Relaxed structures: amorphous Nb0.6Ba0.4O1.9 on 4H-SiC

The learned potential PET-MAD made the insulator by melting and quenching. DFT then relaxed each cell, the stacks only partly.

A periodic stack with two interfaces, and hydrogen caps where the channel is cut (Ba12C120H24Nb18O69Si120), relaxed in r2SCAN:
363
Lattice="9.2284 5.328 0 -9.2284 5.328 0 0 0 49.1407" pbc="T T T"
Si -1.537 2.65 -0.004
Si -6.17 5.295 0.021
Si -3.073 5.28 0.045
Si -0.013 5.279 0.008
Si 1.531 2.681 0.061
C -0.064 7.094 0.542
Si -4.615 7.977 0.458
C 0.005 1.784 0.634
C -1.548 4.414 0.65
C 4.604 4.44 0.622
C 7.675 4.476 0.624
C -6.175 7.088 0.637
C 3.056 7.1 0.561
C 6.135 7.112 0.571
C 1.533 9.74 0.593
C -4.627 4.446 0.654
C 1.538 4.442 0.655
C -3.079 7.073 0.654
Si -3.074 1.777 2.484
Si -0.005 1.779 2.513
Si -4.618 4.431 2.522
Si -1.54 4.429 2.523
Si 1.533 4.447 2.522
Si 7.695 4.449 2.493
Si -0.008 7.107 2.466
Si 3.067 7.106 2.466
Si 1.539 9.751 2.485
Si 4.615 4.451 2.55
Si -6.166 7.095 2.577
Si -3.064 7.093 2.569
C -1.538 0.888 3.142
C 1.538 0.888 3.142
C -6.152 3.552 3.142
C -3.076 3.552 3.142
C 0 3.552 3.142
C 3.076 3.552 3.142
C 6.152 3.552 3.142
C -4.614 6.216 3.142
C -1.538 6.216 3.142
C 1.538 6.216 3.142
C 4.614 6.216 3.142
C 0 8.88 3.142
Si -1.538 0.888 5.036
Si 1.538 0.888 5.036
Si -6.152 3.552 5.036
Si -3.076 3.552 5.036
Si 0 3.552 5.036
Si 3.076 3.552 5.036
Si 6.152 3.552 5.036
Si -4.614 6.216 5.036
Si -1.538 6.216 5.036
Si 1.538 6.216 5.036
Si 4.614 6.216 5.036
Si 0 8.88 5.036
C -3.076 1.776 5.666
C 0 1.776 5.666
C 3.076 1.776 5.666
C -7.69 4.44 5.666
C -4.614 4.44 5.666
C -1.538 4.44 5.666
C 1.538 4.44 5.666
C 4.614 4.44 5.666
C 7.69 4.44 5.666
C -3.076 7.104 5.666
C 0 7.104 5.666
C 3.076 7.104 5.666
Si -3.076 1.776 7.554
Si 0 1.776 7.554
Si 3.076 1.776 7.554
Si -7.69 4.44 7.554
Si -4.614 4.44 7.554
Si -1.538 4.44 7.554
Si 1.538 4.44 7.554
Si 4.614 4.44 7.554
Si 7.69 4.44 7.554
Si -3.076 7.104 7.554
Si 0 7.104 7.554
Si 3.076 7.104 7.554
C 0 0 8.178
C -4.614 2.664 8.178
C -1.538 2.664 8.178
C 1.538 2.664 8.178
C 4.614 2.664 8.178
C -6.152 5.328 8.178
C -3.076 5.328 8.178
C 0 5.328 8.178
C 3.076 5.328 8.178
C 6.152 5.328 8.178
C -1.538 7.992 8.178
C 1.538 7.992 8.178
Si 0 0 10.071
Si -4.614 2.664 10.071
Si -1.538 2.664 10.071
Si 1.538 2.664 10.071
Si 4.614 2.664 10.071
Si -6.152 5.328 10.071
Si -3.076 5.328 10.071
Si 0 5.328 10.071
Si 3.076 5.328 10.071
Si 6.152 5.328 10.071
Si -1.538 7.992 10.071
Si 1.538 7.992 10.071
C -3.076 1.776 10.702
C 0 1.776 10.702
C 3.076 1.776 10.702
C -7.69 4.44 10.702
C -4.614 4.44 10.702
C -1.538 4.44 10.702
C 1.538 4.44 10.702
C 4.614 4.44 10.702
C 7.69 4.44 10.702
C -3.076 7.104 10.702
C 0 7.104 10.702
C 3.076 7.104 10.702
H -3.076 1.776 11.772
H 0 1.776 11.772
H 3.076 1.776 11.772
H -7.69 4.44 11.772
H -4.614 4.44 11.772
H -1.538 4.44 11.772
H 1.538 4.44 11.772
H 4.614 4.44 11.772
H 7.69 4.44 11.772
H -3.076 7.104 11.772
H 0 7.104 11.772
H 3.076 7.104 11.772
H -3.076 1.776 15.632
H 0 1.776 15.632
H 3.076 1.776 15.632
H -7.69 4.44 15.632
H -4.614 4.44 15.632
H -1.538 4.44 15.632
H 1.538 4.44 15.632
H 4.614 4.44 15.632
H 7.69 4.44 15.632
H -3.076 7.104 15.632
H 0 7.104 15.632
H 3.076 7.104 15.632
C -3.076 1.776 16.702
C 0 1.776 16.702
C 3.076 1.776 16.702
C -7.69 4.44 16.702
C -4.614 4.44 16.702
C -1.538 4.44 16.702
C 1.538 4.44 16.702
C 4.614 4.44 16.702
C 7.69 4.44 16.702
C -3.076 7.104 16.702
C 0 7.104 16.702
C 3.076 7.104 16.702
Si 0 0 17.333
Si -4.614 2.664 17.333
Si -1.538 2.664 17.333
Si 1.538 2.664 17.333
Si 4.614 2.664 17.333
Si -6.152 5.328 17.333
Si -3.076 5.328 17.333
Si 0 5.328 17.333
Si 3.076 5.328 17.333
Si 6.152 5.328 17.333
Si -1.538 7.992 17.333
Si 1.538 7.992 17.333
C 0 0 19.227
C -4.614 2.664 19.227
C -1.538 2.664 19.227
C 1.538 2.664 19.227
C 4.614 2.664 19.227
C -6.152 5.328 19.227
C -3.076 5.328 19.227
C 0 5.328 19.227
C 3.076 5.328 19.227
C 6.152 5.328 19.227
C -1.538 7.992 19.227
C 1.538 7.992 19.227
Si -3.076 1.776 19.85
Si 0 1.776 19.85
Si 3.076 1.776 19.85
Si -7.69 4.44 19.85
Si -4.614 4.44 19.85
Si -1.538 4.44 19.85
Si 1.538 4.44 19.85
Si 4.614 4.44 19.85
Si 7.69 4.44 19.85
Si -3.076 7.104 19.85
Si 0 7.104 19.85
Si 3.076 7.104 19.85
C -3.076 1.776 21.738
C 0 1.776 21.738
C 3.076 1.776 21.738
C -7.69 4.44 21.738
C -4.614 4.44 21.738
C -1.538 4.44 21.738
C 1.538 4.44 21.738
C 4.614 4.44 21.738
C 7.69 4.44 21.738
C -3.076 7.104 21.738
C 0 7.104 21.738
C 3.076 7.104 21.738
Si -1.538 0.888 22.369
Si 1.538 0.888 22.369
Si -6.152 3.552 22.369
Si -3.076 3.552 22.369
Si 0 3.552 22.369
Si 3.076 3.552 22.369
Si 6.152 3.552 22.369
Si -4.614 6.216 22.369
Si -1.538 6.216 22.369
Si 1.538 6.216 22.369
Si 4.614 6.216 22.369
Si 0 8.88 22.369
C -1.538 0.888 24.262
C 1.538 0.888 24.262
C -6.152 3.552 24.262
C -3.076 3.552 24.262
C 0 3.552 24.262
C 3.076 3.552 24.262
C 6.152 3.552 24.262
C -4.614 6.216 24.262
C -1.538 6.216 24.262
C 1.538 6.216 24.262
C 4.614 6.216 24.262
C 0 8.88 24.262
Si 0 1.776 24.871
Si -7.688 4.439 24.905
Si -4.62 4.44 24.902
Si -1.538 4.44 24.899
Si 1.537 4.442 24.879
Si 4.62 4.443 24.912
Si 7.689 4.441 24.893
Si -6.152 7.102 24.883
Si -3.077 7.106 24.901
Si -0.004 7.102 24.903
Si 3.078 7.104 24.901
Si 6.152 7.102 24.893
C -0.001 1.782 26.744
C -3.075 1.779 26.776
C 3.069 1.784 26.764
C -7.691 4.444 26.8
C -4.635 4.446 26.788
C -1.54 4.441 26.788
C 1.535 4.447 26.758
C 4.623 4.451 26.833
C 7.689 4.45 26.778
C -3.083 7.118 26.786
C -0.013 7.103 26.793
C 3.081 7.104 26.787
Si 1.529 2.672 27.331
Si 0 0.009 27.36
Si -4.611 2.673 27.387
Si -1.537 2.664 27.372
Si 4.605 2.661 27.402
Si -6.162 5.343 27.424
Si -3.091 5.332 27.435
Si -0.006 5.33 27.395
Si 3.068 5.335 27.392
Si -1.544 8.003 27.395
Si 6.172 5.347 27.462
Si 1.534 7.984 27.456
O -0.061 0.14 29.02
O -1.475 2.534 29.024
O -4.505 2.642 29.036
O 4.468 2.588 29.048
O 1.47 2.676 29.012
O -3.116 5.336 29.012
O 2.928 5.269 29.048
O 1.546 7.944 29.037
O -1.559 8.125 29.047
O 0.105 5.267 29.057
O 6.296 5.415 29.109
O -6.188 5.497 29.081
Nb 1.557 4.711 30.243
Nb -0.002 1.72 30.284
Nb -5.882 7.028 30.32
Nb -3.249 2.028 30.376
Nb -1.503 9.521 30.398
Ba -2.036 5.941 30.942
Ba 2.563 8.734 30.969
O 0.078 3.459 31.112
O -1.52 0.924 31.155
O 1.519 1.109 31.179
O 2.82 3.431 31.224
O -2.887 3.459 31.349
O -0.039 9.102 31.293
O 4.73 6.614 31.497
O -4.805 6.399 31.567
O -2.734 8.834 31.562
O 1.487 5.735 31.719
Ba 4.628 4.555 32.657
Ba 0.99 3.36 33.383
O -0.017 0.879 33.992
O -1.324 3.221 34.689
Nb -1.395 1.423 34.934
O 5.992 5.808 35.143
O 3.244 6.507 35.493
O -6.105 4.853 35.894
O 0.813 4.97 36.282
O -3.821 2.99 36.455
Nb 4.895 6.483 36.519
O -0.894 1.32 36.714
Nb 1.873 6.294 36.86
O 0.851 7.787 36.894
Ba -1.397 3.973 37.196
Nb -5.236 4.253 37.232
O 3.634 5.027 37.474
O -3.792 5.467 37.751
O 3.508 7.659 37.864
Ba -0.465 9.747 37.938
O 5.859 5.859 38.101
O 4.213 2.608 38.682
O -1.402 6.622 38.663
O -6.487 4.555 38.755
Nb 4.762 4.429 38.926
O 1.735 6.264 39.008
Nb -3.38 6.911 38.988
O -2.747 8.835 38.959
O -0.189 4.301 39.57
Nb 2.542 8.141 39.571
Nb -0.018 6.029 39.812
O 0.755 8.329 40.333
O -3.539 6.301 40.611
O 4.312 4.724 40.718
O 3.706 7.952 40.835
O -0.241 6.368 41.648
O -0.516 3.393 42.429
Nb 3.552 4.17 42.488
Nb 0.567 8.391 42.497
O 3.301 2.365 42.591
O -7.229 4.173 42.642
O 1.901 4.915 42.583
Ba 0.845 1.285 42.778
Ba -4.455 5.265 42.937
O -0.708 9.597 42.911
Nb -0.198 4.961 43.194
O -1.871 5.489 43.674
O 0.657 7.209 43.939
O 4.414 4.664 44.019
O -4.926 3.737 44.956
O 0.428 4.497 45.013
O 0.069 1.88 45.147
O -4.291 6.3 45.403
Ba 2.894 6.945 45.649
Ba 7.773 5.187 45.79
Ba -1.08 6.621 45.961
Nb 0.156 3.175 46.441
Ba 4.482 3.395 46.374
Nb -4.621 4.776 46.43
O 1.371 7.861 47.391
O 0.06 0.081 47.519
O -1.387 2.662 47.453
O 1.632 2.685 47.516
O -4.662 2.949 47.478
O -0.007 4.962 47.54
O -3.03 5.24 47.536
O 3.073 5.166 47.48
O 5.965 5.333 47.459
O -6.052 5.433 47.51
O -2.002 8.197 47.521
Si 1.483 7.962 48.986
Si -4.64 2.687 49.09
Si -9.217 5.329 49.098
Si 3.042 5.323 49.075
Si 6.142 5.343 49.056
Si -1.614 8.067 49.088

A periodic stack with two interfaces, and hydrogen caps where the channel is cut (Ba12C120H24Nb18O69Si120), relaxed in r2SCAN:
363
Lattice="9.2284 5.328 0 -9.2284 5.328 0 0 0 47.9782" pbc="T T T"
Si -3.076 5.325 0.001
Si 6.152 5.331 0.032
Si 0.012 5.357 0.019
Si -4.644 7.968 0.03
Si 1.519 8.002 0.043
Si 4.633 7.978 0.009
Si -1.581 8.012 0.113
C -0.024 1.776 0.568
C -4.585 4.416 0.644
C 1.549 4.428 0.552
C 4.621 4.422 0.644
C -1.525 4.461 0.611
C 7.678 4.45 0.637
C -6.16 7.08 0.614
C -3.102 7.092 0.627
C 3.072 7.092 0.57
C 6.154 7.096 0.628
C 1.533 9.763 0.627
C -0.018 7.121 0.661
Si -3.071 1.774 2.514
Si -0.004 1.776 2.472
Si -7.692 4.441 2.506
Si -4.607 4.434 2.518
Si -1.534 4.44 2.506
Si 1.541 4.432 2.482
Si 4.613 4.435 2.523
Si 7.69 4.447 2.523
Si -6.157 7.1 2.501
Si -3.085 7.098 2.529
Si -0.003 7.108 2.54
Si 3.077 7.102 2.501
C -1.538 0.888 3.142
C 1.538 0.888 3.142
C -6.152 3.552 3.142
C -3.076 3.552 3.142
C 0 3.552 3.142
C 3.076 3.552 3.142
C 6.152 3.552 3.142
C -4.614 6.216 3.142
C -1.538 6.216 3.142
C 1.538 6.216 3.142
C 4.614 6.216 3.142
C 0 8.88 3.142
Si -1.538 0.888 5.036
Si 1.538 0.888 5.036
Si -6.152 3.552 5.036
Si -3.076 3.552 5.036
Si 0 3.552 5.036
Si 3.076 3.552 5.036
Si 6.152 3.552 5.036
Si -4.614 6.216 5.036
Si -1.538 6.216 5.036
Si 1.538 6.216 5.036
Si 4.614 6.216 5.036
Si 0 8.88 5.036
C -3.076 1.776 5.666
C 0 1.776 5.666
C 3.076 1.776 5.666
C -7.69 4.44 5.666
C -4.614 4.44 5.666
C -1.538 4.44 5.666
C 1.538 4.44 5.666
C 4.614 4.44 5.666
C 7.69 4.44 5.666
C -3.076 7.104 5.666
C 0 7.104 5.666
C 3.076 7.104 5.666
Si -3.076 1.776 7.554
Si 0 1.776 7.554
Si 3.076 1.776 7.554
Si -7.69 4.44 7.554
Si -4.614 4.44 7.554
Si -1.538 4.44 7.554
Si 1.538 4.44 7.554
Si 4.614 4.44 7.554
Si 7.69 4.44 7.554
Si -3.076 7.104 7.554
Si 0 7.104 7.554
Si 3.076 7.104 7.554
C 0 0 8.178
C -4.614 2.664 8.178
C -1.538 2.664 8.178
C 1.538 2.664 8.178
C 4.614 2.664 8.178
C -6.152 5.328 8.178
C -3.076 5.328 8.178
C 0 5.328 8.178
C 3.076 5.328 8.178
C 6.152 5.328 8.178
C -1.538 7.992 8.178
C 1.538 7.992 8.178
Si 0 0 10.071
Si -4.614 2.664 10.071
Si -1.538 2.664 10.071
Si 1.538 2.664 10.071
Si 4.614 2.664 10.071
Si -6.152 5.328 10.071
Si -3.076 5.328 10.071
Si 0 5.328 10.071
Si 3.076 5.328 10.071
Si 6.152 5.328 10.071
Si -1.538 7.992 10.071
Si 1.538 7.992 10.071
C -3.076 1.776 10.702
C 0 1.776 10.702
C 3.076 1.776 10.702
C -7.69 4.44 10.702
C -4.614 4.44 10.702
C -1.538 4.44 10.702
C 1.538 4.44 10.702
C 4.614 4.44 10.702
C 7.69 4.44 10.702
C -3.076 7.104 10.702
C 0 7.104 10.702
C 3.076 7.104 10.702
H -3.076 1.776 11.772
H 0 1.776 11.772
H 3.076 1.776 11.772
H -7.69 4.44 11.772
H -4.614 4.44 11.772
H -1.538 4.44 11.772
H 1.538 4.44 11.772
H 4.614 4.44 11.772
H 7.69 4.44 11.772
H -3.076 7.104 11.772
H 0 7.104 11.772
H 3.076 7.104 11.772
H -3.076 1.776 15.632
H 0 1.776 15.632
H 3.076 1.776 15.632
H -7.69 4.44 15.632
H -4.614 4.44 15.632
H -1.538 4.44 15.632
H 1.538 4.44 15.632
H 4.614 4.44 15.632
H 7.69 4.44 15.632
H -3.076 7.104 15.632
H 0 7.104 15.632
H 3.076 7.104 15.632
C -3.076 1.776 16.702
C 0 1.776 16.702
C 3.076 1.776 16.702
C -7.69 4.44 16.702
C -4.614 4.44 16.702
C -1.538 4.44 16.702
C 1.538 4.44 16.702
C 4.614 4.44 16.702
C 7.69 4.44 16.702
C -3.076 7.104 16.702
C 0 7.104 16.702
C 3.076 7.104 16.702
Si 0 0 17.333
Si -4.614 2.664 17.333
Si -1.538 2.664 17.333
Si 1.538 2.664 17.333
Si 4.614 2.664 17.333
Si -6.152 5.328 17.333
Si -3.076 5.328 17.333
Si 0 5.328 17.333
Si 3.076 5.328 17.333
Si 6.152 5.328 17.333
Si -1.538 7.992 17.333
Si 1.538 7.992 17.333
C 0 0 19.227
C -4.614 2.664 19.227
C -1.538 2.664 19.227
C 1.538 2.664 19.227
C 4.614 2.664 19.227
C -6.152 5.328 19.227
C -3.076 5.328 19.227
C 0 5.328 19.227
C 3.076 5.328 19.227
C 6.152 5.328 19.227
C -1.538 7.992 19.227
C 1.538 7.992 19.227
Si -3.076 1.776 19.85
Si 0 1.776 19.85
Si 3.076 1.776 19.85
Si -7.69 4.44 19.85
Si -4.614 4.44 19.85
Si -1.538 4.44 19.85
Si 1.538 4.44 19.85
Si 4.614 4.44 19.85
Si 7.69 4.44 19.85
Si -3.076 7.104 19.85
Si 0 7.104 19.85
Si 3.076 7.104 19.85
C -3.076 1.776 21.738
C 0 1.776 21.738
C 3.076 1.776 21.738
C -7.69 4.44 21.738
C -4.614 4.44 21.738
C -1.538 4.44 21.738
C 1.538 4.44 21.738
C 4.614 4.44 21.738
C 7.69 4.44 21.738
C -3.076 7.104 21.738
C 0 7.104 21.738
C 3.076 7.104 21.738
Si -1.538 0.888 22.369
Si 1.538 0.888 22.369
Si -6.152 3.552 22.369
Si -3.076 3.552 22.369
Si 0 3.552 22.369
Si 3.076 3.552 22.369
Si 6.152 3.552 22.369
Si -4.614 6.216 22.369
Si -1.538 6.216 22.369
Si 1.538 6.216 22.369
Si 4.614 6.216 22.369
Si 0 8.88 22.369
C -1.538 0.888 24.262
C 1.538 0.888 24.262
C -6.152 3.552 24.262
C -3.076 3.552 24.262
C 0 3.552 24.262
C 3.076 3.552 24.262
C 6.152 3.552 24.262
C -4.614 6.216 24.262
C -1.538 6.216 24.262
C 1.538 6.216 24.262
C 4.614 6.216 24.262
C 0 8.88 24.262
Si -3.076 1.78 24.904
Si -0.002 1.775 24.883
Si 3.076 1.776 24.892
Si -4.61 4.441 24.883
Si -1.541 4.44 24.884
Si 1.542 4.442 24.904
Si 4.613 4.44 24.898
Si 7.691 4.439 24.896
Si -3.076 7.098 24.904
Si 0.001 7.104 24.897
Si 3.079 7.102 24.889
Si 1.539 9.766 24.9
C -3.076 1.792 26.821
C -0.002 1.777 26.76
C 3.073 1.783 26.773
C -7.68 4.437 26.823
C -4.604 4.444 26.766
C -1.54 4.438 26.769
C 1.546 4.447 26.834
C 4.615 4.445 26.786
C 7.695 4.445 26.785
C -3.073 7.089 26.788
C 0.009 7.109 26.786
C 3.087 7.105 26.773
Si -0.001 0.008 27.393
Si 1.536 2.65 27.39
Si -4.627 2.683 27.424
Si -1.521 2.671 27.416
Si -6.126 5.347 27.373
Si -3.072 5.321 27.396
Si -0.017 5.34 27.377
Si 3.099 5.343 27.425
Si 6.154 5.323 27.371
Si -4.601 7.987 27.447
Si -1.549 7.989 27.448
Si 1.552 7.974 27.407
O 0.047 0.13 29.047
O 1.433 2.563 29.042
O 4.601 2.659 29.023
O -0.196 5.312 29.033
O -5.941 5.35 29.028
O 6.135 5.37 29.023
O -1.54 7.992 29.029
O -1.394 2.737 29.068
O -4.759 2.782 29.071
O -3.067 5.106 29.094
O 3.108 5.495 29.096
O 1.656 7.873 29.066
Nb 0.167 1.666 30.266
Nb -4.768 4.647 30.33
Nb -1.382 4.606 30.32
Nb 2.943 7.032 30.316
Ba 3.381 3.114 30.936
Nb 6.143 5.53 30.867
Ba -0.3 8.449 30.909
O -6.054 3.544 31.209
O -0.157 3.45 31.215
O -1.349 0.813 31.256
O -3.098 3.677 31.294
O 4.59 6.491 31.365
O 1.423 1.207 31.471
O 1.75 6.472 31.544
O 5.99 3.905 31.561
O -4.743 5.927 31.639
O -1.305 5.903 31.601
Nb -3.131 2.875 33.102
Ba 0.637 4.84 33.438
Ba -6.775 5.115 33.363
O 6.39 6.315 33.542
O -1.229 8.799 33.52
Ba -2.827 6.573 33.698
O 2.905 3.617 33.808
O -1.763 3.796 33.752
O -4.512 3.634 33.99
Nb 7.161 4.751 34.453
O -0.215 0.394 34.739
O 5.548 3.682 34.687
O -5.125 6.654 35.182
Nb 3.733 3.117 35.342
O 0.135 6.74 35.432
O -7.289 4.453 35.82
O 7.55 4.518 36.338
O 2.033 3.065 36.384
O -2.381 4.741 36.429
Nb 0.325 10.371 36.422
Ba -4.875 4.172 36.702
O 5.248 7.065 36.804
O 4.375 4.196 36.997
Nb 0.481 6.9 37.16
O 2.421 6.855 37.42
Nb 4.121 5.967 37.629
O 0.244 8.749 37.646
O 0.604 1.09 37.661
O 0.471 4.929 37.656
Nb 0.976 3.017 37.989
Nb -1.722 4.785 38.091
O -1.245 6.685 38.197
O -0.893 3.095 38.7
Ba -2.346 8.927 38.689
O -3.234 4.593 39.094
O 2.081 3.107 39.374
O 4.608 5.932 39.378
Ba -2.317 3.022 41.179
O 5.804 3.96 41.17
Ba 3.296 4.592 41.181
O -0.686 5.165 41.299
O -0.925 8.171 41.402
O 7.72 5.835 42.145
O 1.713 6.462 42.13
Nb -0.104 6.61 42.215
Nb -2.062 9.46 42.355
O -2.343 3.429 43.762
O 3.92 4.746 43.779
O 0.26 8.34 43.886
O 6.397 3.735 44.033
O -4.91 4.009 44.036
O -0.686 6.03 43.956
Ba 3.027 7.163 44.42
Ba 0.036 3.563 44.686
Ba -7.529 5.498 44.709
Nb -3.477 3.836 45.173
Nb 4.895 4.249 45.285
Nb -0.264 7.361 45.391
O 1.556 2.518 46.267
O -4.502 2.608 46.32
O 4.597 2.716 46.318
O -1.773 2.884 46.313
O 3.349 5.23 46.292
O -3.085 5.332 46.304
O 6.051 5.304 46.336
O 0.027 5.585 46.337
O 1.356 7.893 46.336
O -0.035 10.516 46.309
O -6.013 5.139 46.391
O -1.656 8.002 46.406
Si 1.536 2.611 47.877
Si -1.565 2.686 47.923
Si 3.112 5.297 47.934
Si -0.009 10.643 47.9
Si -6.129 5.286 47.969
